Relaxed surfaces of SrGe2 (I41/amd)

Miller indices refer to the conventional cell with roughly a = 4.6 Å, c = 14.6 Å. A slab's termination, or an adsorbate's site, needn't be the most stable one. Unless it was free, the lattice is the bulk crystal's, which may come from another functional.

A (114) slab (40 Ge and 20 Sr atoms), relaxed in r2SCAN:
60
Lattice="6.5181 0 0 0 19.3998 0 0 0 27.4678" pbc="T T F"
Sr 0.085 19.262 7.931
Ge 1.665 2.592 8.204
Ge 4.991 12.299 8.235
Ge 3.281 0.695 8.486
Ge 6.42 10.382 8.562
Sr 1.712 13.221 8.911
Sr 4.837 3.598 8.964
Ge 3.223 6.483 9.244
Ge 0.071 16.25 9.185
Ge 1.678 4.573 9.685
Ge 5.106 14.305 9.678
Sr 6.453 7.467 9.996
Sr 3.276 17.157 10.128
Ge 4.853 0.656 10.505
Ge 1.509 10.371 10.516
Ge 3.137 8.4 10.773
Ge 6.437 18.034 10.916
Sr 1.634 1.523 11.396
Sr 4.843 11.228 11.415
Ge 0.031 4.449 11.644
Ge 3.396 14.14 11.558
Ge 4.929 2.493 12.135
Ge 1.68 12.207 12.15
Sr 3.232 5.301 12.541
Sr 0.054 15.02 12.556
Ge 4.695 8.212 12.837
Ge 1.635 17.907 12.872
Ge 6.453 6.301 13.24
Ge 3.245 15.898 13.289
Sr 1.508 9.075 13.734
Sr 4.887 18.775 13.734
Ge 3.245 2.252 14.179
Ge 6.453 11.849 14.228
Ge 1.635 0.242 14.596
Ge 4.695 9.938 14.631
Sr 0.054 3.13 14.912
Sr 3.232 12.849 14.927
Ge 1.68 5.943 15.318
Ge 4.929 15.656 15.333
Ge 0.031 13.7 15.824
Ge 3.396 4.009 15.91
Sr 4.843 6.921 16.052
Sr 1.634 16.627 16.072
Ge 6.437 0.116 16.552
Ge 3.137 9.75 16.695
Ge 1.509 7.778 16.952
Ge 4.853 17.493 16.963
Sr 3.276 0.993 17.34
Sr 6.453 10.683 17.472
Ge 5.106 3.845 17.789
Ge 1.678 13.577 17.783
Ge 3.223 11.667 18.224
Ge 0.071 1.899 18.282
Sr 4.837 14.552 18.504
Sr 1.712 4.928 18.557
Ge 6.42 7.768 18.905
Ge 3.281 17.454 18.982
Ge 4.991 5.851 19.233
Ge 1.665 15.557 19.264
Sr 0.085 18.288 19.537
